Relaxed point defects in Ge8Se7S (P-1)

Each is one defect in a periodic cell, named by the atoms that it adds and removes. Nearby atoms may have rearranged, and its site needn't be the most stable one. Unless it was free, the lattice is the bulk crystal's, which may come from another functional.

One interstitial H atom (Ge48HS6Se42, charge -1), relaxed in r2SCAN+rVV10:
97
Lattice="-0.8652 -5.871 10.9001 -1.4199 9.7023 10.9133 -12.9296 -7.7622 0.0018" pbc="T T T"
Ge -10.91 -5.714 1.327
Ge -7.243 -3.826 1.286
Ge -4.528 -2.194 1.305
Ge -1.132 0.142 1.337
H -5.499 -3.647 1.425
Se -10.493 -6.317 3.812
Se -7.154 -4.445 3.783
Se -4.036 -2.575 3.791
Se -0.814 -0.517 3.824
Ge -11.244 -8.747 4.077
Ge -10.343 -2.951 4.059
Ge -7.105 -0.987 4.097
Ge -3.857 0.941 4.062
Ge -0.635 2.882 4.089
Ge -12.283 -10.659 6.821
Ge -5.804 -6.748 6.806
Ge -11.386 -4.826 6.778
Ge -2.568 -4.847 6.808
Ge -8.145 -2.876 6.81
Ge -1.69 1.003 6.803
Ge -9.108 -8.658 6.851
Ge -4.948 -0.898 6.861
Se -8.888 -5.31 7.037
Se -12.123 -7.259 7.068
Se -5.655 -3.349 7.096
Se -11.259 -1.389 7.124
Se -2.453 -1.415 7.088
Se -7.991 0.512 7.092
Se -4.772 2.46 7.102
Se -1.548 4.439 7.123
S -9.376 -8.17 9.222
S -5.236 -0.429 9.24
Se -12.575 -10.164 9.319
Se -6.124 -6.295 9.301
Se -11.678 -4.34 9.297
Se -2.87 -4.342 9.314
Se -8.433 -2.413 9.316
S -14.055 -0.396 9.272
Se -10.786 1.497 9.337
Se -1.982 1.461 9.308
Se -7.557 3.461 9.322
Se -4.345 5.381 9.341
Ge -8.643 -5.865 9.545
Ge -11.749 -7.743 9.582
Ge -5.378 -3.865 9.6
Ge -10.93 -1.916 9.612
Ge -2.143 -1.904 9.591
Ge -7.613 0.007 9.589
Ge -4.505 1.87 9.597
Ge -1.245 3.898 9.608
Ge -13.076 -2.008 12.248
Ge -9.846 -0.054 12.231
Ge -13.918 -7.87 12.292
Ge -10.698 -5.851 12.292
Ge -7.579 -3.971 12.275
Ge -4.269 -2.081 12.282
Ge -6.521 1.801 12.317
Ge -3.325 3.677 12.348
Se -11.01 -9.212 12.501
Se -7.774 -7.192 12.471
Se -13.209 -5.407 12.532
Se -4.452 -5.293 12.506
Se -6.774 -1.552 12.512
Se -12.351 0.435 12.5
Se -3.534 0.401 12.519
Se -9.057 2.364 12.502
Se -2.649 6.192 12.494
S -9.967 -3.53 12.578
S -1.228 -3.439 12.61
S -5.678 4.015 12.654
Se -12.756 -2.51 14.741
Se -9.557 -0.585 14.723
Se -13.719 -8.298 14.803
Se -10.467 -6.364 14.801
Se -7.239 -4.419 14.782
Se -4.001 -2.47 14.798
Se -6.313 1.317 14.81
Se -3.029 3.281 14.838
Ge -10.259 -3.03 14.94
Ge -13.464 -4.951 15.036
Ge -7.073 -1.108 15.007
Ge -3.796 0.818 15.017
Ge -9.414 2.867 14.968
Ge -6.101 4.664 14.993
Ge -2.948 6.738 14.96
Ge -11.355 -4.846 17.741
Ge -8.131 -2.927 17.72
Ge -4.905 -0.972 17.749
Ge -14.624 -6.744 17.803
Se -14.425 -3.395 18.003
Se -11.216 -1.407 18.018
Se -8.017 0.528 17.951
Se -4.734 2.433 18.014
Ge -7.707 0.024 20.419
Ge -14.174 -3.962 20.516
Ge -10.927 -1.923 20.534
Ge -4.378 1.931 20.525

One interstitial Cu atom (CuGe48S6Se42, charge +1), relaxed in r2SCAN+rVV10:
97
Lattice="-0.8652 -5.871 10.9001 -1.4199 9.7023 10.9133 -12.9296 -7.7622 0.0018" pbc="T T T"
Ge -10.843 -5.87 1.323
Ge -4.302 -1.989 1.32
Ge -1.047 0.042 1.317
Ge -7.589 -3.801 1.515
Se -10.496 -6.352 3.829
Se -4.015 -2.491 3.818
Se -0.79 -0.532 3.821
Se -7.258 -4.385 3.932
Ge -0.589 2.835 4.03
Ge -10.355 -2.912 4.118
Ge -3.824 0.92 4.109
Ge -8.016 -6.831 4.155
Ge -7.14 -0.995 4.179
Ge -12.313 -10.652 6.79
Ge -9.107 -8.635 6.848
Ge -5.801 -6.761 6.798
Ge -2.573 -4.863 6.802
Ge -11.389 -4.839 6.812
Ge -1.682 0.988 6.801
Ge -8.163 -2.887 6.857
Ge -4.947 -0.906 6.88
Se -7.984 0.416 7.023
Se -4.681 2.4 7.003
Se -12.109 -7.278 7.069
Se -8.895 -5.332 7.08
Se -5.666 -3.35 7.1
Se -11.255 -1.404 7.076
Se -2.453 -1.425 7.08
Se -1.536 4.426 7.075
Se -7.6 3.495 9.122
S -9.348 -8.224 9.243
S -14.038 -0.413 9.236
S -5.24 -0.428 9.245
Se -12.565 -10.192 9.304
Se -6.11 -6.324 9.308
Se -2.872 -4.367 9.307
Se -11.69 -4.333 9.316
Se -10.77 1.495 9.292
Se -2.002 1.472 9.3
Se -4.341 5.349 9.3
Se -8.446 -2.396 9.353
Ge -7.609 0.047 9.547
Ge -4.533 1.888 9.528
Ge -11.737 -7.779 9.562
Ge -8.63 -5.912 9.566
Ge -5.37 -3.884 9.585
Ge -10.957 -1.896 9.574
Ge -2.13 -1.931 9.574
Ge -1.267 3.911 9.569
Cu -7.745 4.247 11.385
Ge -13.967 -7.812 12.197
Ge -10.73 -5.784 12.23
Ge -7.654 -3.879 12.212
Ge -13.095 -1.995 12.197
Ge -4.283 -2.032 12.203
Ge -9.865 -0.066 12.187
Ge -3.44 3.823 12.213
Ge -6.517 1.812 12.356
Se -10.899 -9.291 12.498
Se -7.679 -7.331 12.541
Se -13.247 -5.373 12.505
Se -4.443 -5.424 12.505
Se -6.787 -1.497 12.505
Se -12.354 0.44 12.486
Se -3.543 0.403 12.492
Se -2.669 6.249 12.479
S -10.006 -3.468 12.581
S -1.155 -3.529 12.557
Se -9.044 2.361 12.565
S -5.847 4.17 12.684
Se -13.695 -8.343 14.7
Se -10.479 -6.354 14.745
Se -12.796 -2.49 14.706
Se -3.957 -2.529 14.699
Se -9.574 -0.55 14.687
Se -3.108 3.328 14.718
Se -7.223 -4.443 14.782
Se -6.297 1.342 14.835
Ge -13.544 -4.914 15.013
Ge -10.314 -2.977 14.954
Ge -7.096 -1.058 15.009
Ge -12.648 0.91 15.002
Ge -3.781 0.872 15.012
Ge -2.936 6.731 14.989
Ge -6.172 4.799 15.078
Ge -7.97 -3.168 17.22
Ge -11.348 -4.861 17.704
Ge -4.889 -0.993 17.711
Ge -14.623 -6.756 17.765
Se -14.43 -3.408 17.95
Se -11.237 -1.394 17.891
Se -8.019 0.534 17.893
Se -4.723 2.409 17.972
Ge -10.944 -1.9 20.372
Ge -7.696 0.064 20.372
Ge -14.16 -3.976 20.451
Ge -4.358 1.897 20.467

One interstitial Cu atom (CuGe48S6Se42, charge +3), loosely relaxed in r2SCAN+rVV10:
97
Lattice="-0.8652 -5.871 10.9001 -1.4199 9.7023 10.9133 -12.9296 -7.7622 0.0018" pbc="T T T"
Ge -4.348 -1.868 0.871
Ge -10.846 -5.857 1.318
Ge -7.501 -3.892 1.271
Ge -1.052 0 1.323
Cu -5.139 -0.473 3.198
Se -3.97 -2.55 3.612
Se -10.477 -6.364 3.819
Se -7.178 -4.425 3.76
Se -0.806 -0.557 3.83
Ge -0.568 2.784 4.021
Ge -10.29 -2.981 4.084
Ge -7.327 -0.754 4.858
Ge -3.929 1.25 4.862
Ge -12.293 -10.68 6.8
Ge -9.081 -8.685 6.835
Ge -11.39 -4.815 6.774
Ge -2.576 -4.843 6.786
Ge -1.664 0.953 6.835
Ge -8.137 -2.912 6.866
Ge -4.913 -0.953 6.945
Se -8.889 -5.322 7.028
Se -12.112 -7.264 7.053
Se -5.644 -3.373 7.08
Se -2.434 -1.456 7.102
Se -11.231 -1.392 7.097
Se -8.016 0.583 7.108
Se -4.787 2.513 7.082
Se -1.505 4.416 7.065
S -9.361 -8.194 9.203
Se -6.117 -6.324 9.248
S -14.033 -0.406 9.224
Se -12.549 -10.196 9.292
Se -2.872 -4.395 9.288
Se -11.665 -4.344 9.285
S -5.203 -0.476 9.289
Se -1.965 1.449 9.303
Se -10.801 1.499 9.318
Se -7.541 3.441 9.294
Se -4.278 5.35 9.262
Se -8.421 -2.442 9.351
Ge -8.641 -5.899 9.529
Ge -11.743 -7.774 9.567
Ge -5.354 -3.9 9.584
Ge -2.111 -1.968 9.617
Ge -10.945 -1.919 9.599
Ge -1.238 3.908 9.569
Ge -7.568 -0.06 9.689
Ge -4.452 1.816 9.66
Ge -7.637 -3.895 12.14
Ge -13.927 -7.887 12.208
Ge -10.652 -5.839 12.231
Ge -4.286 -2.085 12.22
Ge -13.048 -2.023 12.175
Ge -9.837 -0.048 12.204
Ge -6.556 1.929 12.238
Ge -3.419 3.782 12.228
Se -10.867 -9.298 12.476
Se -7.622 -7.353 12.474
Se -13.188 -5.451 12.494
Se -4.41 -5.425 12.454
S -1.176 -3.558 12.54
S -9.983 -3.506 12.547
Se -6.777 -1.505 12.469
Se -12.339 0.409 12.508
Se -3.515 0.355 12.491
Se -9.076 2.38 12.49
Se -2.607 6.202 12.496
S -5.811 4.218 12.552
Se -13.645 -8.409 14.696
Se -12.734 -2.548 14.682
Se -3.929 -2.483 14.747
Se -9.547 -0.566 14.705
Se -6.297 1.39 14.738
Se -3.047 3.299 14.709
Se -10.503 -6.377 14.768
Se -7.252 -4.405 14.758
Ge -10.254 -3.019 14.911
Ge -6.142 4.749 14.881
Ge -13.477 -4.973 14.98
Ge -7.066 -1.034 14.969
Ge -12.646 0.907 15.011
Ge -3.795 0.871 14.991
Ge -9.393 2.856 14.969
Ge -2.935 6.732 14.959
Ge -14.585 -6.771 17.737
Ge -11.418 -4.824 17.721
Ge -8.167 -2.825 17.697
Ge -4.833 -0.921 17.661
Ge -7.206 2.907 17.655
Se -14.441 -3.403 17.979
Se -11.215 -1.427 17.985
Se -7.991 0.502 17.974
Se -4.722 2.42 17.961
Ge -4.332 1.894 20.443
Ge -14.185 -3.97 20.488
Ge -10.92 -1.928 20.494
Ge -7.627 -0.016 20.458

One interstitial Cu atom (CuGe48S6Se42, charge -1), loosely relaxed in r2SCAN+rVV10:
97
Lattice="-0.8652 -5.871 10.9001 -1.4199 9.7023 10.9133 -12.9296 -7.7622 0.0018" pbc="T T T"
Ge -10.854 -5.915 1.289
Ge -4.26 -2.031 1.324
Ge -1.033 0.01 1.326
Ge -7.456 -4.065 1.429
Se -10.475 -6.37 3.797
Se -4.002 -2.53 3.827
Se -0.79 -0.536 3.843
Se -7.186 -4.493 3.926
Ge -0.592 2.797 4.042
Ge -3.861 0.905 4.1
Ge -10.335 -2.927 4.213
Ge -7.135 -0.963 4.271
Ge -12.265 -10.648 6.822
Ge -5.817 -6.778 6.821
Ge -11.395 -4.782 6.773
Ge -2.572 -4.838 6.789
Ge -8.147 -2.856 6.791
Ge -1.691 1.009 6.757
Ge -4.945 -0.903 6.881
Se -12.127 -7.223 6.962
Se -8.9 -5.297 6.953
Se -5.655 -3.347 7.096
Se -11.246 -1.416 7.118
Se -2.438 -1.424 7.071
Se -7.979 0.517 7.073
Se -4.762 2.461 7.057
Se -1.528 4.422 7.089
S -9.41 -8.095 9.115
Se -12.531 -10.155 9.317
Se -6.142 -6.318 9.309
Se -11.648 -4.376 9.329
Se -2.863 -4.353 9.307
Se -8.427 -2.415 9.332
S -14.047 -0.396 9.251
S -5.232 -0.422 9.255
Se -10.778 1.502 9.317
Se -1.973 1.455 9.287
Se -7.543 3.441 9.315
Se -4.327 5.382 9.324
Ge -11.778 -7.674 9.495
Ge -8.672 -5.792 9.472
Ge -5.369 -3.885 9.602
Ge -10.917 -1.922 9.619
Ge -2.111 -1.92 9.573
Ge -7.618 0.012 9.598
Ge -4.49 1.891 9.57
Ge -1.23 3.884 9.589
Cu -9.751 -7.542 11.345
Ge -13.942 -7.869 12.236
Ge -7.598 -3.976 12.248
Ge -13.093 -1.995 12.21
Ge -4.292 -2.042 12.196
Ge -9.846 -0.058 12.178
Ge -6.582 1.943 12.244
Ge -3.48 3.829 12.22
Ge -10.779 -5.724 12.41
Se -13.254 -5.397 12.514
Se -4.427 -5.448 12.493
Se -6.791 -1.549 12.502
Se -12.345 0.437 12.485
Se -3.516 0.386 12.497
Se -9.097 2.381 12.496
Se -2.667 6.254 12.495
Se -10.839 -9.359 12.59
Se -7.643 -7.454 12.621
S -1.153 -3.556 12.551
S -9.987 -3.481 12.59
S -5.854 4.251 12.589
Se -13.686 -8.365 14.742
Se -3.956 -2.552 14.704
Se -12.787 -2.486 14.727
Se -9.558 -0.57 14.729
Se -3.106 3.326 14.743
Se -7.232 -4.424 14.759
Se -6.324 1.392 14.755
Se -10.5 -6.343 14.877
Ge -10.289 -3.001 14.991
Ge -7.063 -1.052 15.027
Ge -12.633 0.915 15.028
Ge -3.831 0.886 15.015
Ge -9.405 2.784 15.029
Ge -6.105 4.707 15.001
Ge -2.93 6.723 15.018
Ge -13.546 -4.902 15.053
Ge -10.428 0.94 17.527
Ge -11.348 -4.854 17.701
Ge -8.122 -2.91 17.698
Ge -4.896 -0.975 17.712
Ge -14.607 -6.758 17.778
Se -14.423 -3.385 17.965
Se -11.187 -1.472 17.956
Se -7.963 0.482 17.967
Se -4.731 2.429 17.98
Ge -14.165 -3.956 20.482
Ge -10.908 -1.915 20.471
Ge -7.701 0.015 20.502
Ge -4.362 1.932 20.48

One interstitial Cu atom (CuGe48S6Se42, atomic moments summing to 0.5 μB), relaxed in r2SCAN+rVV10:
97
Lattice="-0.8652 -5.871 10.9001 -1.4199 9.7023 10.9133 -12.9296 -7.7622 0.0018" pbc="T T T"
Ge -10.864 -5.91 1.294
Ge -4.254 -2.021 1.32
Ge -1.039 0.019 1.324
Ge -7.447 -4.067 1.442
Se -10.479 -6.361 3.796
Se -4 -2.526 3.82
Se -0.791 -0.533 3.834
Se -7.18 -4.503 3.922
Ge -0.591 2.801 4.038
Ge -3.86 0.909 4.097
Ge -10.34 -2.923 4.201
Ge -7.128 -0.958 4.26
Ge -12.268 -10.652 6.821
Ge -5.81 -6.778 6.818
Ge -11.401 -4.778 6.784
Ge -2.573 -4.84 6.796
Ge -8.143 -2.852 6.8
Ge -1.703 1.01 6.767
Ge -4.942 -0.906 6.877
Se -12.134 -7.222 6.96
Se -8.901 -5.287 6.953
Se -5.655 -3.35 7.097
Se -11.25 -1.412 7.115
Se -2.44 -1.423 7.074
Se -7.982 0.52 7.078
Se -4.764 2.457 7.06
Se -1.526 4.421 7.091
S -9.419 -8.09 9.123
S -5.233 -0.425 9.249
Se -12.537 -10.156 9.315
Se -6.142 -6.32 9.305
Se -11.653 -4.371 9.327
Se -2.862 -4.353 9.306
Se -8.425 -2.418 9.328
S -14.042 -0.399 9.253
Se -10.779 1.495 9.323
Se -1.973 1.457 9.29
Se -7.539 3.429 9.319
Se -4.322 5.378 9.326
Ge -11.802 -7.683 9.469
Ge -8.661 -5.784 9.455
Ge -5.368 -3.887 9.594
Ge -10.918 -1.924 9.611
Ge -2.117 -1.919 9.573
Ge -7.613 0.007 9.589
Ge -4.491 1.885 9.565
Ge -1.236 3.888 9.586
Cu -9.752 -7.53 11.34
Ge -13.948 -7.866 12.231
Ge -7.594 -3.972 12.247
Ge -13.092 -1.996 12.217
Ge -4.287 -2.04 12.203
Ge -9.854 -0.051 12.2
Ge -6.579 1.944 12.245
Ge -3.476 3.835 12.227
Ge -10.782 -5.72 12.413
Se -13.249 -5.394 12.517
Se -4.429 -5.442 12.493
Se -6.789 -1.548 12.501
Se -12.351 0.436 12.498
Se -3.518 0.388 12.5
Se -9.098 2.381 12.508
Se -2.662 6.257 12.5
Se -10.829 -9.361 12.588
Se -7.64 -7.455 12.621
S -9.988 -3.492 12.593
S -1.16 -3.546 12.553
S -5.853 4.253 12.588
Se -13.684 -8.366 14.731
Se -12.783 -2.488 14.729
Se -3.952 -2.549 14.703
Se -9.556 -0.575 14.73
Se -6.324 1.386 14.75
Se -3.106 3.328 14.741
Se -7.231 -4.43 14.753
Se -10.494 -6.34 14.86
Ge -13.548 -4.901 15.048
Ge -10.291 -3.004 14.995
Ge -7.058 -1.054 15.017
Ge -12.643 0.923 15.024
Ge -3.829 0.888 15.014
Ge -9.413 2.788 15.027
Ge -6.093 4.71 14.989
Ge -2.929 6.727 15.015
Ge -10.418 0.918 17.546
Ge -11.35 -4.855 17.718
Ge -8.121 -2.912 17.706
Ge -4.891 -0.98 17.719
Ge -14.613 -6.759 17.781
Se -14.424 -3.387 17.97
Se -11.19 -1.475 17.967
Se -7.956 0.478 17.973
Se -4.732 2.427 17.982
Ge -14.167 -3.961 20.477
Ge -10.902 -1.928 20.478
Ge -7.693 0.001 20.494
Ge -4.358 1.929 20.478

One interstitial Cu atom (CuGe48S6Se42, charge +2, atomic moments summing to 0.7 μB), loosely relaxed in r2SCAN+rVV10:
97
Lattice="-0.8652 -5.871 10.9001 -1.4199 9.7023 10.9133 -12.9296 -7.7622 0.0018" pbc="T T T"
Ge -4.348 -1.867 0.892
Ge -10.853 -5.84 1.316
Ge -7.498 -3.898 1.287
Ge -1.058 0.014 1.325
Cu -5.17 -0.458 3.179
Se -3.978 -2.534 3.633
Se -10.482 -6.347 3.814
Se -7.194 -4.398 3.78
Se -0.813 -0.536 3.827
Ge -0.57 2.798 4.022
Ge -10.291 -2.972 4.075
Ge -7.318 -0.764 4.825
Ge -3.932 1.236 4.824
Ge -12.281 -10.684 6.797
Ge -9.072 -8.692 6.824
Ge -2.565 -4.854 6.775
Ge -11.379 -4.82 6.782
Ge -1.66 0.952 6.826
Ge -8.122 -2.927 6.863
Ge -4.907 -0.969 6.937
Se -12.107 -7.269 7.046
Se -8.878 -5.334 7.034
Se -5.632 -3.389 7.089
Se -2.424 -1.46 7.093
Se -11.226 -1.409 7.094
Se -8.009 0.558 7.107
Se -4.778 2.495 7.084
Se -1.508 4.407 7.074
S -9.35 -8.214 9.199
Se -6.098 -6.343 9.241
S -14.028 -0.419 9.227
Se -12.544 -10.199 9.297
Se -2.851 -4.398 9.287
Se -11.661 -4.35 9.293
Se -8.419 -2.449 9.349
S -5.199 -0.49 9.284
Se -1.959 1.436 9.302
Se -10.789 1.49 9.311
Se -7.544 3.435 9.286
Se -4.281 5.344 9.272
Ge -8.619 -5.925 9.546
Ge -11.731 -7.781 9.558
Ge -5.334 -3.924 9.601
Ge -2.106 -1.97 9.606
Ge -10.943 -1.92 9.595
Ge -1.235 3.898 9.575
Ge -7.565 -0.069 9.684
Ge -4.448 1.801 9.665
Ge -13.928 -7.877 12.218
Ge -10.655 -5.828 12.246
Ge -7.638 -3.896 12.169
Ge -4.28 -2.086 12.231
Ge -13.055 -2.021 12.196
Ge -9.839 -0.042 12.213
Ge -6.569 1.946 12.243
Ge -3.432 3.794 12.237
Se -7.643 -7.343 12.446
Se -4.423 -5.403 12.443
Se -10.872 -9.285 12.471
Se -13.193 -5.436 12.492
S -9.99 -3.491 12.548
S -1.18 -3.54 12.545
Se -6.773 -1.503 12.471
Se -12.34 0.421 12.493
Se -3.519 0.363 12.484
Se -9.087 2.391 12.486
S -5.824 4.233 12.544
Se -2.62 6.218 12.476
Se -13.648 -8.392 14.709
Se -12.75 -2.532 14.699
Se -9.555 -0.556 14.709
Se -6.302 1.396 14.739
Se -3.072 3.31 14.719
Se -10.511 -6.363 14.782
Se -7.266 -4.378 14.793
Se -3.935 -2.471 14.758
Ge -10.265 -3.01 14.919
Ge -6.146 4.762 14.889
Ge -13.5 -4.959 14.983
Ge -7.072 -1.025 14.975
Ge -12.653 0.921 14.998
Ge -3.803 0.878 14.991
Ge -9.396 2.879 14.975
Ge -2.936 6.74 14.951
Ge -7.187 2.887 17.643
Ge -14.585 -6.779 17.748
Ge -11.41 -4.843 17.718
Ge -8.156 -2.854 17.695
Ge -4.84 -0.935 17.677
Se -4.702 2.404 17.947
Se -14.427 -3.412 17.965
Se -11.202 -1.437 17.976
Se -7.983 0.483 17.957
Ge -7.637 -0.017 20.447
Ge -4.333 1.893 20.442
Ge -14.178 -3.98 20.477
Ge -10.922 -1.935 20.483

One interstitial N atom (Ge48NS6Se42, charge -3), relaxed in r2SCAN+rVV10:
97
Lattice="-0.8652 -5.871 10.9001 -1.4199 9.7023 10.9133 -12.9296 -7.7622 0.0018" pbc="T T T"
Ge -7.306 -3.809 1.116
Ge -4.522 -2.141 1.128
Ge -10.934 -5.637 1.335
Ge -1.225 0.202 1.342
Se -7.103 -4.485 3.722
Se -4.046 -2.645 3.745
Se -10.488 -6.279 3.801
Se -0.862 -0.489 3.818
Ge -11.276 -8.698 4.056
Ge -10.393 -2.921 4.073
Ge -3.88 1.015 4.068
Ge -0.675 2.91 4.109
Ge -7.114 -0.952 4.185
Ge -9.043 -8.721 6.734
Ge -12.246 -10.686 6.807
Ge -2.573 -4.873 6.792
Ge -11.344 -4.845 6.779
Ge -8.128 -2.917 6.8
Ge -1.667 1.008 6.803
Ge -4.949 -0.917 6.856
Se -12.099 -7.272 7.046
Se -8.854 -5.362 7.045
Se -5.64 -3.375 7.095
Se -11.254 -1.412 7.112
Se -2.442 -1.417 7.072
Se -7.988 0.517 7.094
Se -4.774 2.484 7.118
Se -1.549 4.453 7.122
S -9.295 -8.252 9.184
S -5.23 -0.426 9.242
Se -12.562 -10.167 9.307
Se -6.106 -6.419 9.278
Se -11.663 -4.352 9.288
Se -2.881 -4.346 9.306
Se -8.428 -2.433 9.305
S -14.028 -0.393 9.28
Se -10.795 1.465 9.328
Se -1.974 1.466 9.308
Se -7.544 3.355 9.386
Se -4.243 5.355 9.406
Ge -11.661 -7.775 9.555
Ge -8.598 -5.961 9.564
Ge -5.404 -3.942 9.598
Ge -10.915 -1.932 9.603
Ge -2.147 -1.898 9.581
Ge -7.608 0.002 9.603
Ge -4.502 1.874 9.605
Ge -1.237 3.904 9.61
N -6.96 6.1 11.407
Ge -9.861 -0.052 12.154
Ge -13.889 -7.892 12.305
Ge -10.636 -5.899 12.319
Ge -7.556 -4.004 12.308
Ge -4.306 -2.092 12.292
Ge -13.088 -2.005 12.252
Ge -6.428 1.752 12.27
Se -9.026 2.331 12.447
Ge -3.305 3.627 12.361
Se -11.198 -9.087 12.504
Se -13.173 -5.439 12.526
Se -4.504 -5.057 12.504
Se -6.788 -1.565 12.521
Se -12.374 0.448 12.48
Se -3.561 0.455 12.532
Se -2.642 6.181 12.496
Se -7.811 -7.132 12.615
S -9.956 -3.568 12.559
S -1.247 -3.423 12.62
S -5.615 3.946 12.66
Se -9.627 -0.58 14.639
Se -12.745 -2.523 14.741
Se -13.777 -8.264 14.844
Se -7.258 -4.368 14.837
Se -4.021 -2.391 14.84
Se -6.348 1.358 14.755
Se -10.498 -6.337 14.851
Ge -10.253 -3.039 14.901
Ge -9.38 2.859 14.906
Se -3 3.311 14.864
Ge -13.45 -4.967 15.021
Ge -3.817 0.846 14.996
Ge -6.087 4.63 14.993
Ge -2.985 6.738 14.954
Ge -7.154 -1.014 15.07
Se -8.01 0.496 17.554
Ge -7.228 2.884 17.612
Ge -11.342 -4.866 17.723
Ge -14.616 -6.742 17.807
Ge -8.141 -2.877 17.787
Ge -4.934 -0.928 17.816
Se -14.422 -3.402 18.005
Se -11.185 -1.462 18.002
Se -4.72 2.402 17.99
Ge -14.166 -3.966 20.525
Ge -7.685 0.021 20.451
Ge -4.366 1.915 20.528
Ge -10.889 -1.96 20.555

One interstitial N atom (Ge48NS6Se42, charge -1), loosely relaxed in r2SCAN+rVV10:
97
Lattice="-0.8652 -5.871 10.9001 -1.4199 9.7023 10.9133 -12.9296 -7.7622 0.0018" pbc="T T T"
Ge -10.915 -5.689 1.322
Ge -7.223 -4.026 1.26
Ge -4.351 -2.294 1.272
Ge -1.164 0.157 1.335
Se -10.505 -6.326 3.809
Se -7.189 -4.452 3.785
Se -4.018 -2.547 3.796
Se -0.811 -0.513 3.828
Ge -10.376 -2.944 4.039
Ge -7.082 -1.026 4.041
Ge -3.864 0.968 4.041
Ge -11.244 -8.75 4.086
Ge -0.669 2.899 4.076
Ge -4.77 -4.901 4.371
Ge -12.252 -10.67 6.799
Ge -9.015 -8.695 6.789
Ge -2.567 -4.867 6.81
Ge -11.369 -4.828 6.768
Ge -8.157 -2.869 6.807
Ge -1.663 1.006 6.784
Ge -4.95 -0.886 6.86
Se -12.099 -7.259 7.043
Se -8.874 -5.309 7.039
Se -5.662 -3.344 7.09
Se -11.252 -1.39 7.088
Se -2.449 -1.416 7.068
Se -7.992 0.542 7.078
Se -4.773 2.481 7.067
Se -1.561 4.459 7.105
S -9.347 -8.213 9.189
S -5.232 -0.413 9.236
Se -12.555 -10.173 9.299
Se -6.093 -6.343 9.305
Se -2.87 -4.358 9.31
Se -11.669 -4.335 9.295
Se -8.437 -2.402 9.314
S -14.041 -0.393 9.26
Se -10.798 1.499 9.316
Se -1.984 1.471 9.293
Se -7.551 3.403 9.387
Se -4.284 5.355 9.407
Ge -11.702 -7.755 9.55
Ge -8.608 -5.931 9.552
Ge -5.383 -3.908 9.603
Ge -10.937 -1.903 9.58
Ge -2.128 -1.913 9.567
Ge -7.61 0.015 9.57
Ge -4.499 1.892 9.563
Ge -1.233 3.9 9.584
N -6.561 5.455 11.926
Ge -10.693 -5.832 12.249
Ge -7.594 -3.94 12.242
Ge -13.055 -1.997 12.226
Ge -9.88 -0.069 12.184
Ge -6.656 1.895 12.177
Ge -3.356 3.839 12.222
Ge -13.924 -7.891 12.265
Ge -4.292 -2.077 12.26
Se -7.659 -7.37 12.444
Se -11.038 -9.196 12.486
Se -13.212 -5.416 12.49
Se -4.462 -5.257 12.494
Se -6.788 -1.54 12.518
Se -12.369 0.444 12.485
Se -3.549 0.398 12.477
Se -9.132 2.373 12.488
Se -2.632 6.256 12.498
S -9.988 -3.505 12.553
S -1.232 -3.445 12.602
S -5.823 4.227 12.799
Se -7.249 -4.444 14.738
Se -12.765 -2.511 14.721
Se -9.616 -0.564 14.68
Se -6.346 1.425 14.673
Se -3.108 3.337 14.717
Se -13.754 -8.283 14.787
Se -10.453 -6.371 14.752
Se -4.024 -2.434 14.784
Ge -10.263 -3.035 14.917
Ge -3.842 0.869 14.938
Ge -13.532 -4.933 14.98
Ge -7.136 -0.982 15.039
Ge -9.436 2.842 14.997
Ge -2.93 6.751 15.002
Ge -11.355 -4.84 17.717
Ge -7.231 2.872 17.709
Ge -14.622 -6.733 17.787
Ge -8.129 -2.877 17.758
Ge -4.935 -0.935 17.785
Se -7.976 0.48 17.81
Se -14.421 -3.403 17.957
Se -11.18 -1.439 17.981
Se -4.717 2.403 17.977
Ge -14.181 -3.955 20.484
Ge -10.941 -1.916 20.51
Ge -4.363 1.949 20.505
Ge -7.63 -0.08 20.667
